Relaxed structures: Im-3m Na(110) on Im-3m Nb(110)

6 cells of Na(110) on 10 of Nb(110), with [001] along [1-1-5]; the film is strained by +4.0% and −0.6% in the plane and −1.4% along its normal. The learned potential PET-MAD placed the film on the substrate, for up to three pairs of terminations. DFT then relaxed up to 6 Å on each side of the interface, with the rest of the substrate held and the rest of the film rigid, and the same atoms of each slab alone.

The interface (Na24Nb50), relaxed in r2SCAN+rVV10:
74
Lattice="-6.6568 -5.3795 0 7.6077 -5.3795 0 0 0 34.56" pbc="T T F"
Nb -0.002 -8.073 6.864
Nb 2.85 -8.073 6.864
Nb -3.806 -5.383 6.864
Nb -0.953 -5.383 6.864
Nb 1.899 -5.383 6.864
Nb 4.752 -5.383 6.864
Nb -1.904 -2.694 6.864
Nb 0.949 -2.694 6.864
Nb 3.801 -2.694 6.864
Nb -0.003 -0.004 6.864
Nb 1.9 -9.416 9.089
Nb -1.904 -6.726 9.089
Nb 0.949 -6.726 9.089
Nb 3.802 -6.726 9.089
Nb -2.855 -4.036 9.089
Nb -0.002 -4.036 9.089
Nb 2.851 -4.036 9.089
Nb 5.704 -4.036 9.089
Nb -0.953 -1.346 9.089
Nb 1.9 -1.346 9.089
Nb 0 -8.069 11.436
Nb 2.853 -8.069 11.436
Nb -3.804 -5.38 11.436
Nb -0.951 -5.38 11.436
Nb 1.902 -5.38 11.436
Nb 4.755 -5.38 11.436
Nb -1.902 -2.69 11.436
Nb 0.951 -2.69 11.436
Nb 3.804 -2.69 11.436
Nb 0 0 11.436
Nb 1.911 -9.411 13.718
Nb -1.912 -6.721 13.717
Nb 0.938 -6.708 13.716
Nb 3.804 -6.716 13.732
Nb -2.863 -4.017 13.727
Nb -0.011 -4.027 13.736
Nb 2.858 -4.044 13.73
Nb 5.72 -4.048 13.713
Nb -0.934 -1.354 13.734
Nb 1.913 -1.359 13.725
Nb -0.006 -8.062 15.924
Nb 2.823 -8.009 15.99
Nb -6.587 -5.372 15.987
Nb -3.808 -5.376 15.982
Nb -1.021 -5.377 15.995
Nb 1.856 -5.362 16.003
Nb 4.816 -5.401 15.997
Nb -1.903 -2.675 16.035
Nb 0.968 -2.706 16.033
Nb 3.835 -2.745 15.978
Na -3.687 -7.165 18.917
Na 3.39 -5.41 18.928
Na -0.103 -4.445 18.92
Na -3.741 -3.639 18.912
Na -0.704 -0.982 18.918
Na 0.119 -8.092 18.966
Na 1.77 -6.744 22.029
Na -1.878 -5.85 21.978
Na -5.551 -4.957 21.974
Na 5.062 -4.062 22.015
Na 1.431 -3.158 22.04
Na -2.21 -2.27 22.04
Na 0.086 -8.09 24.984
Na -3.559 -7.194 24.984
Na 3.414 -5.4 24.984
Na -0.231 -4.504 24.984
Na -3.876 -3.607 24.984
Na -0.548 -0.917 24.984
Na 1.75 -6.741 27.897
Na -1.895 -5.845 27.897
Na -5.54 -4.948 27.897
Na 5.079 -4.051 27.897
Na 1.433 -3.155 27.897
Na -2.212 -2.258 27.897

The strained slab of Im-3m Na(110) alone (Na24), relaxed in r2SCAN+rVV10:
24
Lattice="-6.6568 -5.3795 0 7.6077 -5.3795 0 0 0 22.4" pbc="T T F"
Na 0.088 -8.089 6.648
Na -3.555 -7.191 6.644
Na 3.421 -5.396 6.644
Na -0.226 -4.503 6.648
Na -3.873 -3.603 6.643
Na -0.543 -0.916 6.65
Na 1.756 -6.739 9.702
Na -1.889 -5.851 9.703
Na -5.533 -4.946 9.705
Na 5.085 -4.058 9.705
Na 1.439 -3.153 9.705
Na -2.208 -2.265 9.704
Na 0.091 -8.084 12.637
Na -3.554 -7.187 12.637
Na 3.42 -5.394 12.637
Na -0.225 -4.498 12.637
Na -3.871 -3.601 12.637
Na -0.542 -0.911 12.637
Na 1.756 -6.735 15.55
Na -1.889 -5.839 15.55
Na -5.535 -4.942 15.55
Na 5.084 -4.045 15.55
Na 1.439 -3.149 15.55
Na -2.206 -2.252 15.55
